Hexagonal BaTlSe6I from first principles

BaTlSe6I was modelled from BaTlO6I (P312; itself a constructed crystal) by replacing O by Se.

We optimised the atoms and lattice with plane-wave r2SCAN in our DFT code, keeping the symmetry. For comparison we relaxed it with the hybrid HSE06 (our DFT code) and PBEsol (our DFT code).

Computing times, on virtual CPUs of a shared AMD EPYC server
Method | k-points | One run
r2SCAN (our DFT code) | 5×5×5 | 74 s on 1 CPU
r2SCAN (VASP) | 5×5×5 | not given
PBEsol (our DFT code) | 5×5×5 | 41 s on 1 CPU
OFR2 (VASP) | 5×5×5 | not given
r2SCAN+rVV10 (VASP) | 5×5×5 | not given
HSE06 (our DFT code) | 5×5×5 | 62 s on 8 CPUs
HISS+SOC (our DFT code) | 5×5×5 | 9.1 min on 16 CPUs
One run is the wall time to compute the 9-atom cell from scratch, at fixed geometry with those k-points, plus any analysis of its bands, orbitals and charges, which differs between methods.

An atom moved by 1.6 Å as the cell relaxed, so its bonds may not be those that it was built with. The cell's proportions changed by 27% as it relaxed. A machine-learned potential finds that this structure, once disturbed, distorts and gains at least 76 meV per atom. r2SCAN: This metal's phonons change too much with the k-mesh or smearing to give. The formation energy's elemental references include the I2 molecule. HSE06 tends to make a metal's bands too wide and its moments too large, so a GGA is often nearer to measurement. The density of states is a broadened average over interpolated bands, and can be 20% or more from the value at the Fermi level itself.

data_BaTlSe6I
_symmetry_space_group_name_H-M 'P-6m2'
_symmetry_Int_Tables_number 187
_cell_length_a 6.63
_cell_length_b 6.63
_cell_length_c 8.648
_cell_angle_alpha 90
_cell_angle_beta 90
_cell_angle_gamma 120
loop_
_atom_site_label
_atom_site_fract_x
_atom_site_fract_y
_atom_site_fract_z
Se1 0.3389 0.1695 0.3708
I1 0.6667 0.3333 0
Ba1 0.3333 0.6667 0.5
Tl1 0 0 0

At 0 K, HSE06 finds a vibration that is very soft or unstable.

Formation energy (eV/atom): r2SCAN gives −0.554, HSE06 gives −0.483, PBEsol gives −0.478
Volume per atom (Å³): r2SCAN gives 36.57, HSE06 gives 36.80, PBEsol gives 33.44
Bulk modulus (GPa): PBEsol gives 22
Density of states at E_F (states/eV per atom): r2SCAN gives 0.28, HSE06 gives 0.25, PBEsol gives 0.27

It has no band gap in r2SCAN, and the states at the Fermi level are mainly Se p. It has none in HSE06 or HISS+SOC either. With 7×7×6 k-points in place of 5×5×5, r2SCAN gives a density of states at E_F of 0.25 states/eV per atom.